Relaxed point defects in ZrSnO3 (R-3)

Each is one defect in a periodic cell, named by the atoms that it adds and removes. Nearby atoms may have rearranged, and its site needn't be the most stable one. Unless it was free, the lattice is the bulk crystal's, which may come from another functional.

Pb in place of one Sn atom (O36PbSn11Zr12, charge +2), loosely relaxed in r2SCAN+rVV10:
60
Lattice="-2.7123 -7.8297 6.7608 -8.1369 1.5659 6.7608 -8.1369 -1.5659 -6.7608" pbc="T T T"
O -9.779 -1.592 -4.672
Zr -8.098 -1.602 -3.389
O -11.78 -1.753 -2.655
O -8.927 -3.154 -2.262
O -6.352 -1.568 -2.241
Sn -5.333 -3.218 -1.177
Sn -10.777 -2.956 -1.209
Pb -8.174 -1.309 0.88
Sn -2.329 -1.707 1.026
Sn -10.717 -6.271 1.149
Sn -13.557 -1.567 1.146
O -12.66 -6.327 2.149
O -6.65 -2.685 2.103
O -5.389 -1.844 2.149
O -12.608 -3.214 2.191
O -10.078 -1.499 2.174
O -7.274 0.235 2.237
O -9.885 -7.86 2.321
O -15.343 -4.701 2.262
O -9.784 -4.656 2.306
O -1.729 -3.19 2.334
O -15.395 -1.608 2.262
O -12.649 0.037 2.305
O -7.291 -6.178 2.488
O -4.553 -4.605 2.578
Zr -13.587 -7.921 3.115
Zr -10.828 -3.098 3.23
Zr -13.511 -4.776 3.287
Zr -8.122 -7.914 3.424
Zr -16.17 -3.173 3.437
Zr -10.834 0.004 3.376
Zr -5.574 0.032 3.362
Zr -2.68 -4.643 3.505
Zr -8.274 -4.864 3.718
Zr -5.434 -3.183 3.835
O -11.903 -7.989 4.411
O -14.346 -6.384 4.35
O -11.718 -4.69 4.373
O -8.976 -3.043 4.366
O -17.137 -4.665 4.539
O -14.386 -3.25 4.452
O -11.635 -1.608 4.464
O -9.077 0.094 4.497
O -6.37 -7.918 4.553
O -9.113 -6.363 4.648
O -3.556 -6.21 4.618
O -3.586 -3.065 4.617
O -6.453 -4.66 4.742
O -6.346 -1.495 4.667
Sn -16.141 -6.291 5.564
Sn -11.118 -6.328 5.551
Sn -8.236 -1.491 5.606
Sn -5.403 -6.397 5.709
Sn -8.252 -4.667 7.931
Sn -13.598 -4.537 8.096
O -7.301 -6.352 8.944
O -12.689 -6.217 9.107
O -10.059 -4.602 9.092
Zr -10.908 -6.163 10.181
O -9.067 -6.294 11.242

Pb in place of one Sn atom (O36PbSn11Zr12, charge -2), loosely relaxed in r2SCAN+rVV10:
60
Lattice="-2.7123 -7.8297 6.7608 -8.1369 1.5659 6.7608 -8.1369 -1.5659 -6.7608" pbc="T T T"
O -9.898 -1.573 -4.466
Zr -8.178 -1.648 -3.282
O -11.87 -1.627 -2.254
O -9.017 -3.257 -2.208
O -6.456 -1.489 -2.01
Sn -10.906 -3.191 -1.152
Sn -5.307 -3.196 -1.089
Pb -8.26 -0.614 0.157
Sn -2.598 -1.638 1.183
Sn -10.904 -6.397 1.272
Sn -13.579 -1.546 1.269
O -6.922 -3.595 2.002
O -10.463 -1.439 2.032
O -7.099 0.274 2.138
O -9.957 -4.724 2.191
O -4.479 -1.594 2.203
O -7.34 -6.422 2.308
O -4.361 -4.761 2.27
O -12.746 -3.266 2.269
O -1.717 -3.226 2.343
O -15.287 -4.706 2.403
O -15.404 -1.621 2.38
O -9.999 -7.866 2.508
O -12.663 -6.342 2.456
O -12.846 0.052 2.483
Zr -10.856 -3.069 3.132
Zr -8.096 -4.677 3.174
Zr -5.405 -3.194 3.223
Zr -10.932 0.018 3.339
Zr -5.449 -0.043 3.256
Zr -13.578 -7.93 3.502
Zr -2.67 -4.738 3.473
Zr -16.224 -3.206 3.475
Zr -13.49 -4.764 3.557
Zr -8.223 -7.773 3.655
O -9.009 -3.058 4.141
O -6.359 -1.644 4.261
O -9.069 -0.029 4.346
O -6.336 -4.66 4.419
O -3.549 -6.304 4.528
O -11.716 -4.507 4.484
O -3.651 -3.22 4.483
O -11.659 -1.594 4.464
O -6.366 -7.856 4.584
O -14.432 -6.338 4.59
O -8.898 -6.086 4.599
O -17.161 -4.717 4.598
O -14.449 -3.195 4.595
O -11.995 -8.29 4.69
Sn -8.144 -1.632 5.412
Sn -16.311 -6.402 5.645
Sn -5.44 -6.195 5.595
Sn -10.446 -5.38 6.005
Sn -13.621 -4.68 7.963
Sn -8.025 -4.673 7.982
O -12.661 -6.273 9.019
O -7.151 -6.345 9.06
O -9.874 -4.687 9.138
Zr -10.84 -6.285 10.096
O -9.08 -6.409 11.265

Pb in place of one Sn atom (O36PbSn11Zr12, charge -4), loosely relaxed in r2SCAN+rVV10:
60
Lattice="-2.7123 -7.8297 6.7608 -8.1369 1.5659 6.7608 -8.1369 -1.5659 -6.7608" pbc="T T T"
O -10.033 -1.649 -4.423
Zr -8.17 -1.692 -3.481
O -6.342 -1.551 -2.412
O -8.588 -3.188 -2.117
O -9.22 -0.54 -2.121
O -12.026 -1.199 -1.949
Sn -5.314 -3.145 -1.172
Sn -9.426 -2.013 -0.391
Pb -6.834 -0.5 0.115
Sn -11.037 -6.351 1.117
Sn -13.659 -1.655 1.096
Sn -2.82 -1.723 1.36
O -10.003 -4.671 2.005
O -10.453 -1.51 1.954
O -7.338 -6.352 2.066
O -6.894 -3.485 2.075
O -12.78 -3.291 2.147
O -10.06 -7.91 2.23
O -15.528 -1.726 2.193
O -12.814 0.044 2.164
O -12.724 -6.384 2.389
O -15.372 -4.762 2.391
O -4.395 -4.709 2.37
O -7.067 0.189 2.363
O -1.866 -3.188 2.601
O -4.477 -1.598 2.625
Zr -8.144 -4.662 2.997
Zr -10.92 -3.1 3.086
Zr -10.959 0.005 3.148
Zr -8.247 -7.779 3.313
Zr -13.542 -4.773 3.458
Zr -16.276 -3.233 3.524
Zr -5.459 -3.231 3.513
Zr -13.623 -7.944 3.574
Zr -2.777 -4.753 3.716
Zr -5.471 -0.043 3.652
O -9.087 -3.117 4.088
O -6.452 -7.877 4.346
O -9.021 -6.147 4.298
O -11.707 -1.57 4.332
O -9.191 -0.074 4.301
O -6.548 -4.784 4.424
O -11.729 -4.57 4.358
O -14.415 -3.211 4.503
O -6.468 -1.674 4.528
O -3.684 -6.433 4.574
O -14.398 -6.259 4.605
O -17.166 -4.747 4.683
O -3.935 -3.602 4.79
Sn -8.39 -1.675 5.443
Sn -5.614 -6.329 5.548
Sn -16.246 -6.414 5.705
Sn -10.367 -5.483 5.877
Sn -13.483 -4.561 7.887
Sn -8.143 -4.81 8.076
O -12.661 -6.252 8.939
O -7.245 -6.39 9.199
O -9.966 -4.701 9.189
Zr -10.896 -6.318 10.093
O -9.241 -6.347 11.429

Pb in place of one Sn atom (O36PbSn11Zr12, charge -3, atomic moments summing to 0.5 μB), loosely relaxed in r2SCAN+rVV10:
60
Lattice="-2.7123 -7.8297 6.7608 -8.1369 1.5659 6.7608 -8.1369 -1.5659 -6.7608" pbc="T T T"
O -10.01 -1.64 -4.374
Zr -8.155 -1.694 -3.439
O -6.343 -1.526 -2.349
O -8.599 -3.22 -2.101
O -9.226 -0.586 -2.026
O -12.008 -1.234 -1.931
Sn -5.334 -3.141 -1.221
Sn -9.695 -2.212 -0.47
Pb -7.216 -0.52 0.136
Sn -11.026 -6.371 1.129
Sn -13.658 -1.647 1.099
Sn -2.779 -1.695 1.366
O -10.479 -1.502 1.923
O -9.992 -4.669 1.992
O -6.888 -3.472 2.046
O -7.324 -6.359 2.071
O -12.776 -3.307 2.142
O -15.512 -1.71 2.224
O -12.829 0.046 2.194
O -10.061 -7.904 2.285
O -4.377 -4.699 2.343
O -7.044 0.219 2.337
O -12.689 -6.398 2.434
O -15.353 -4.778 2.388
O -1.843 -3.179 2.582
O -4.471 -1.575 2.584
Zr -8.12 -4.651 2.976
Zr -10.916 -3.098 3.063
Zr -10.959 0.008 3.151
Zr -8.228 -7.765 3.332
Zr -13.521 -4.784 3.463
Zr -16.26 -3.245 3.508
Zr -5.441 -3.219 3.476
Zr -13.606 -7.942 3.616
Zr -5.461 -0.039 3.64
Zr -2.769 -4.742 3.7
O -9.09 -3.131 4.088
O -8.996 -6.127 4.312
O -11.711 -1.58 4.327
O -9.18 -0.085 4.276
O -6.439 -7.879 4.372
O -6.525 -4.769 4.395
O -11.713 -4.548 4.374
O -14.397 -3.203 4.495
O -6.462 -1.668 4.493
O -3.671 -6.421 4.563
O -14.388 -6.258 4.624
O -17.157 -4.746 4.665
O -3.922 -3.58 4.763
Sn -8.364 -1.673 5.422
Sn -5.587 -6.297 5.536
Sn -16.258 -6.404 5.712
Sn -10.327 -5.418 5.839
Sn -13.481 -4.565 7.886
Sn -8.126 -4.827 8.107
O -12.66 -6.253 8.939
O -7.208 -6.383 9.216
O -9.961 -4.697 9.181
Zr -10.891 -6.308 10.099
O -9.229 -6.345 11.418

Pb in place of one Sn atom (O36PbSn11Zr12, charge -1, atomic moments summing to 0.5 μB), loosely relaxed in r2SCAN+rVV10:
60
Lattice="-2.7123 -7.8297 6.7608 -8.1369 1.5659 6.7608 -8.1369 -1.5659 -6.7608" pbc="T T T"
O -9.896 -1.544 -4.38
Zr -8.183 -1.629 -3.175
O -11.899 -1.622 -2.253
O -9.02 -3.257 -2.13
O -6.374 -1.53 -2.062
Sn -10.971 -3.218 -1.157
Sn -5.273 -3.173 -1.106
Pb -8.413 -0.978 0.536
Sn -2.555 -1.56 1.198
Sn -10.926 -6.411 1.292
Sn -13.647 -1.569 1.274
O -7.011 -3.502 1.993
O -10.266 -1.454 2.031
O -7.121 0.259 2.083
O -9.966 -4.727 2.202
O -4.389 -4.736 2.214
O -4.479 -1.562 2.167
O -7.332 -6.408 2.264
O -12.721 -3.24 2.303
O -1.715 -3.186 2.347
O -15.277 -4.691 2.429
O -15.435 -1.6 2.424
O -12.777 0.034 2.408
O -10.014 -7.884 2.523
O -12.649 -6.332 2.519
Zr -8.095 -4.687 3.172
Zr -5.422 -3.166 3.157
Zr -10.833 -3.079 3.154
Zr -5.436 -0.021 3.224
Zr -10.897 0.032 3.337
Zr -2.69 -4.706 3.422
Zr -16.237 -3.19 3.508
Zr -13.565 -7.905 3.586
Zr -8.201 -7.814 3.566
Zr -13.498 -4.743 3.578
O -9.015 -3.103 4.204
O -6.356 -1.617 4.221
O -9.041 -0.009 4.324
O -6.334 -4.647 4.362
O -3.684 -3.203 4.447
O -11.626 -1.58 4.434
O -6.339 -7.853 4.52
O -3.571 -6.29 4.471
O -11.683 -4.501 4.529
O -14.434 -6.303 4.632
O -8.906 -6.146 4.565
O -17.203 -4.717 4.579
O -14.447 -3.182 4.613
O -11.987 -8.264 4.798
Sn -8.115 -1.609 5.398
Sn -5.439 -6.178 5.545
Sn -16.349 -6.385 5.636
Sn -10.483 -5.616 5.899
Sn -13.615 -4.704 7.912
Sn -8.02 -4.655 8.005
O -12.64 -6.301 8.966
O -7.138 -6.289 9.075
O -9.9 -4.658 9.081
Zr -10.834 -6.254 10.072
O -9.085 -6.385 11.215

Pb in place of one Sn atom (O36PbSn11Zr12), relaxed in HSE06:
60
Lattice="-2.7123 -7.8297 6.7608 -8.1369 1.5659 6.7608 -8.1369 -1.5659 -6.7608" pbc="T T T"
O -9.905 -1.529 -4.413
Zr -8.133 -1.573 -3.311
O -11.789 -1.533 -2.261
O -8.976 -3.139 -2.205
O -6.348 -1.509 -2.225
Sn -10.893 -3.161 -1.186
Sn -5.365 -3.138 -1.183
Pb -8.138 -1.56 1.043
Sn -10.876 -6.298 1.221
Sn -13.592 -1.585 1.224
Sn -2.671 -1.56 1.225
O -7.158 -3.279 2.209
O -10.111 -1.563 2.212
O -7.139 0.128 2.224
O -9.939 -7.891 2.329
O -12.709 -6.269 2.342
O -7.293 -6.291 2.274
O -9.924 -4.68 2.274
O -4.461 -4.672 2.281
O -12.667 -3.203 2.305
O -1.77 -3.168 2.338
O -15.43 -1.566 2.341
O -4.551 -1.558 2.273
O -12.664 0.021 2.311
O -15.337 -4.658 2.35
Zr -10.85 -3.133 3.322
Zr -5.425 -3.143 3.319
Zr -13.558 -7.837 3.427
Zr -8.138 -7.836 3.386
Zr -8.126 -4.705 3.358
Zr -2.707 -4.704 3.42
Zr -16.27 -3.137 3.431
Zr -10.853 -0.008 3.365
Zr -5.425 0.001 3.374
Zr -13.56 -4.708 3.452
O -9.053 -3.153 4.4
O -6.3 -1.584 4.413
O -9.046 0.017 4.405
O -11.777 -7.882 4.544
O -6.352 -7.879 4.466
O -14.409 -6.279 4.535
O -8.976 -6.26 4.481
O -3.563 -6.284 4.469
O -17.205 -4.657 4.522
O -6.346 -4.655 4.451
O -11.755 -4.641 4.494
O -14.48 -3.171 4.521
O -3.664 -3.179 4.476
O -11.675 -1.581 4.481
Sn -5.425 -6.265 5.549
Sn -8.136 -1.576 5.52
Sn -16.296 -6.302 5.592
Sn -10.819 -6.228 5.571
Sn -13.566 -4.692 7.949
Sn -8.111 -4.682 7.988
O -12.639 -6.315 9.022
O -7.181 -6.295 9.077
O -9.978 -4.67 9.056
Zr -10.841 -6.266 10.09
O -9.082 -6.321 11.234

Pb in place of one Sn atom (O36PbSn11Zr12, charge -1, atomic moments summing to 0.5 μB), loosely relaxed in HSE06:
60
Lattice="-2.7123 -7.8297 6.7608 -8.1369 1.5659 6.7608 -8.1369 -1.5659 -6.7608" pbc="T T T"
O -9.891 -1.544 -4.383
Zr -8.18 -1.627 -3.179
O -11.899 -1.617 -2.266
O -9.004 -3.256 -2.143
O -6.373 -1.522 -2.07
Sn -10.958 -3.211 -1.187
Sn -5.278 -3.176 -1.125
Pb -8.43 -0.929 0.554
Sn -2.563 -1.564 1.22
Sn -10.926 -6.405 1.303
Sn -13.635 -1.569 1.289
O -7.02 -3.496 2.01
O -10.266 -1.458 2.046
O -7.132 0.251 2.096
O -9.96 -4.72 2.211
O -4.388 -4.727 2.222
O -4.497 -1.563 2.175
O -7.332 -6.402 2.272
O -12.711 -3.246 2.309
O -15.273 -4.691 2.432
O -1.711 -3.194 2.353
O -15.432 -1.6 2.425
O -12.765 0.041 2.409
O -10.006 -7.886 2.521
O -12.652 -6.328 2.524
Zr -8.094 -4.691 3.178
Zr -5.426 -3.17 3.158
Zr -10.833 -3.082 3.161
Zr -5.443 -0.024 3.233
Zr -10.896 0.026 3.34
Zr -2.69 -4.706 3.419
Zr -16.233 -3.188 3.503
Zr -13.561 -7.906 3.58
Zr -8.196 -7.818 3.558
Zr -13.498 -4.742 3.575
O -9.017 -3.109 4.201
O -6.358 -1.622 4.22
O -9.046 -0.008 4.324
O -6.337 -4.642 4.361
O -3.683 -3.201 4.434
O -11.624 -1.583 4.43
O -6.343 -7.86 4.514
O -3.564 -6.288 4.464
O -11.686 -4.507 4.526
O -14.426 -6.305 4.621
O -8.899 -6.154 4.555
O -17.202 -4.709 4.565
O -14.447 -3.192 4.604
O -11.986 -8.263 4.772
Sn -8.121 -1.615 5.391
Sn -5.439 -6.178 5.527
Sn -16.347 -6.382 5.614
Sn -10.469 -5.619 5.889
Sn -13.611 -4.697 7.934
Sn -8.028 -4.662 8.033
O -12.644 -6.299 8.984
O -7.144 -6.301 9.085
O -9.915 -4.664 9.09
Zr -10.837 -6.257 10.081
O -9.095 -6.391 11.214

Pb in place of one Sn atom (O36PbSn11Zr12, charge -2), loosely relaxed in HSE06:
60
Lattice="-2.7123 -7.8297 6.7608 -8.1369 1.5659 6.7608 -8.1369 -1.5659 -6.7608" pbc="T T T"
O -9.893 -1.571 -4.454
Zr -8.177 -1.645 -3.27
O -11.873 -1.625 -2.257
O -9.007 -3.26 -2.213
O -6.445 -1.487 -2.03
Sn -10.901 -3.194 -1.17
Sn -5.311 -3.199 -1.103
Pb -8.241 -0.53 0.143
Sn -2.604 -1.631 1.209
Sn -10.909 -6.395 1.287
Sn -13.576 -1.55 1.289
O -6.925 -3.596 2.012
O -10.468 -1.451 2.048
O -7.093 0.285 2.146
O -9.957 -4.722 2.202
O -4.493 -1.59 2.214
O -7.335 -6.419 2.303
O -4.365 -4.759 2.272
O -12.744 -3.273 2.277
O -1.716 -3.23 2.349
O -15.288 -4.709 2.41
O -15.409 -1.619 2.39
O -10.002 -7.869 2.512
O -12.67 -6.343 2.469
O -12.83 0.06 2.474
Zr -10.863 -3.069 3.136
Zr -8.093 -4.684 3.171
Zr -5.409 -3.199 3.215
Zr -10.93 0 3.34
Zr -5.456 -0.043 3.269
Zr -13.572 -7.933 3.514
Zr -2.675 -4.736 3.465
Zr -16.226 -3.207 3.474
Zr -8.22 -7.777 3.638
Zr -13.496 -4.762 3.559
O -9.012 -3.065 4.124
O -6.357 -1.648 4.256
O -9.07 -0.03 4.342
O -6.338 -4.653 4.412
O -3.55 -6.304 4.512
O -11.725 -4.508 4.48
O -3.653 -3.218 4.469
O -11.663 -1.597 4.467
O -6.37 -7.862 4.566
O -14.424 -6.34 4.587
O -8.881 -6.092 4.582
O -17.171 -4.71 4.586
O -14.456 -3.204 4.59
O -11.994 -8.294 4.69
Sn -8.152 -1.643 5.393
Sn -16.313 -6.394 5.622
Sn -5.447 -6.193 5.572
Sn -10.411 -5.348 5.998
Sn -13.611 -4.688 7.971
Sn -8.032 -4.687 8.014
O -12.658 -6.289 9.026
O -7.147 -6.354 9.082
O -9.89 -4.689 9.144
Zr -10.837 -6.291 10.105
O -9.089 -6.41 11.27

Pb in place of one Sn atom (O36PbSn11Zr12, charge -3, atomic moments summing to 0.5 μB), loosely relaxed in HSE06:
60
Lattice="-2.7123 -7.8297 6.7608 -8.1369 1.5659 6.7608 -8.1369 -1.5659 -6.7608" pbc="T T T"
O -10.003 -1.639 -4.382
Zr -8.157 -1.693 -3.433
O -6.344 -1.532 -2.364
O -8.594 -3.223 -2.104
O -12.023 -1.237 -1.964
O -9.244 -0.594 -2.043
Sn -5.344 -3.142 -1.231
Sn -9.67 -2.197 -0.49
Pb -7.187 -0.502 0.116
Sn -13.648 -1.633 1.125
Sn -11.02 -6.368 1.153
Sn -2.782 -1.695 1.378
O -10.489 -1.507 1.948
O -9.987 -4.668 2.006
O -7.329 -6.357 2.091
O -6.892 -3.485 2.066
O -12.774 -3.306 2.15
O -15.517 -1.703 2.227
O -12.816 0.061 2.203
O -10.059 -7.905 2.305
O -4.373 -4.694 2.349
O -7.06 0.218 2.326
O -12.694 -6.396 2.437
O -15.352 -4.775 2.389
O -1.838 -3.179 2.586
O -4.48 -1.577 2.585
Zr -8.121 -4.657 2.995
Zr -10.917 -3.101 3.07
Zr -10.96 0.001 3.16
Zr -8.224 -7.771 3.344
Zr -13.521 -4.784 3.462
Zr -16.258 -3.244 3.503
Zr -5.439 -3.221 3.473
Zr -13.614 -7.949 3.602
Zr -5.472 -0.038 3.622
Zr -2.767 -4.74 3.693
O -9.094 -3.129 4.083
O -8.983 -6.132 4.317
O -11.717 -1.585 4.329
O -9.181 -0.078 4.278
O -6.44 -7.88 4.375
O -6.519 -4.755 4.401
O -11.718 -4.555 4.374
O -14.403 -3.214 4.492
O -6.461 -1.667 4.479
O -3.661 -6.413 4.561
O -14.382 -6.265 4.608
O -17.158 -4.743 4.653
O -3.916 -3.577 4.745
Sn -8.367 -1.674 5.408
Sn -5.584 -6.289 5.521
Sn -16.256 -6.412 5.681
Sn -10.3 -5.418 5.834
Sn -13.482 -4.563 7.916
Sn -8.143 -4.827 8.122
O -12.664 -6.258 8.955
O -7.214 -6.387 9.207
O -9.973 -4.703 9.19
Zr -10.895 -6.308 10.104
O -9.232 -6.354 11.406

Pb in place of one Sn atom (O36PbSn11Zr12, charge -4), relaxed in HSE06:
60
Lattice="-2.7123 -7.8297 6.7608 -8.1369 1.5659 6.7608 -8.1369 -1.5659 -6.7608" pbc="T T T"
O -10.028 -1.654 -4.427
Zr -8.17 -1.696 -3.475
O -6.346 -1.551 -2.421
O -8.575 -3.194 -2.121
O -9.24 -0.557 -2.135
O -12.041 -1.199 -1.974
Sn -5.331 -3.143 -1.186
Sn -9.414 -2.011 -0.409
Pb -6.831 -0.486 0.114
Sn -11.031 -6.35 1.14
Sn -13.651 -1.644 1.111
Sn -2.826 -1.725 1.371
O -9.998 -4.67 2.026
O -10.464 -1.512 1.972
O -7.344 -6.351 2.085
O -6.894 -3.495 2.093
O -12.777 -3.291 2.148
O -15.531 -1.722 2.194
O -12.805 0.057 2.174
O -10.059 -7.907 2.256
O -12.727 -6.387 2.394
O -15.372 -4.763 2.386
O -4.392 -4.707 2.375
O -7.075 0.202 2.357
O -1.86 -3.189 2.604
O -4.482 -1.6 2.632
Zr -8.137 -4.666 3.016
Zr -10.927 -3.1 3.092
Zr -10.964 -0.006 3.158
Zr -8.24 -7.783 3.325
Zr -13.541 -4.774 3.454
Zr -16.269 -3.233 3.515
Zr -5.458 -3.234 3.51
Zr -13.633 -7.954 3.564
Zr -5.479 -0.037 3.632
Zr -2.776 -4.751 3.709
O -9.092 -3.113 4.079
O -8.998 -6.148 4.305
O -11.717 -1.574 4.337
O -9.192 -0.064 4.301
O -6.451 -7.879 4.352
O -6.539 -4.771 4.433
O -11.739 -4.57 4.351
O -14.42 -3.225 4.495
O -6.464 -1.67 4.508
O -3.676 -6.425 4.57
O -14.395 -6.266 4.584
O -17.166 -4.746 4.663
O -3.929 -3.599 4.772
Sn -8.386 -1.673 5.423
Sn -5.609 -6.321 5.539
Sn -16.245 -6.417 5.678
Sn -10.344 -5.478 5.881
Sn -13.486 -4.566 7.916
Sn -8.155 -4.813 8.088
O -12.667 -6.258 8.962
O -7.245 -6.392 9.186
O -9.976 -4.703 9.193
Zr -10.895 -6.315 10.098
O -9.241 -6.349 11.417

Pb in place of one Sn atom (O36PbSn11Zr12, charge +2), loosely relaxed in HSE06:
60
Lattice="-2.7123 -7.8297 6.7608 -8.1369 1.5659 6.7608 -8.1369 -1.5659 -6.7608" pbc="T T T"
O -9.788 -1.59 -4.662
Zr -8.102 -1.6 -3.391
O -11.784 -1.737 -2.646
O -8.922 -3.153 -2.275
O -6.36 -1.561 -2.246
Sn -5.332 -3.223 -1.197
Sn -10.768 -2.952 -1.224
Pb -8.189 -1.294 0.932
Sn -2.306 -1.708 1.034
Sn -10.72 -6.279 1.171
Sn -13.553 -1.564 1.166
O -6.628 -2.667 2.103
O -5.389 -1.839 2.148
O -12.673 -6.33 2.154
O -12.603 -3.223 2.196
O -10.088 -1.507 2.186
O -7.265 0.241 2.245
O -9.881 -7.867 2.329
O -15.335 -4.689 2.27
O -9.793 -4.66 2.321
O -1.725 -3.197 2.33
O -15.395 -1.603 2.273
O -12.648 0.048 2.312
O -7.3 -6.18 2.498
O -4.542 -4.599 2.58
Zr -13.588 -7.917 3.123
Zr -10.829 -3.105 3.234
Zr -13.511 -4.778 3.282
Zr -8.125 -7.914 3.431
Zr -16.172 -3.17 3.432
Zr -10.844 -0.002 3.374
Zr -5.571 0.036 3.367
Zr -2.68 -4.641 3.503
Zr -8.281 -4.868 3.714
Zr -5.426 -3.174 3.82
O -14.343 -6.381 4.343
O -11.906 -7.992 4.403
O -11.728 -4.697 4.373
O -14.393 -3.258 4.443
O -8.986 -3.063 4.366
O -6.372 -7.926 4.547
O -17.142 -4.654 4.529
O -11.633 -1.616 4.456
O -9.08 0.091 4.484
O -9.108 -6.358 4.647
O -3.548 -6.21 4.61
O -3.582 -3.057 4.603
O -6.455 -4.645 4.715
O -6.34 -1.497 4.656
Sn -16.146 -6.289 5.535
Sn -11.122 -6.337 5.538
Sn -8.238 -1.505 5.589
Sn -5.407 -6.397 5.682
Sn -8.242 -4.661 7.948
Sn -13.597 -4.538 8.123
O -7.294 -6.359 8.953
O -12.684 -6.228 9.116
O -10.059 -4.601 9.103
Zr -10.908 -6.164 10.18
O -9.072 -6.304 11.235
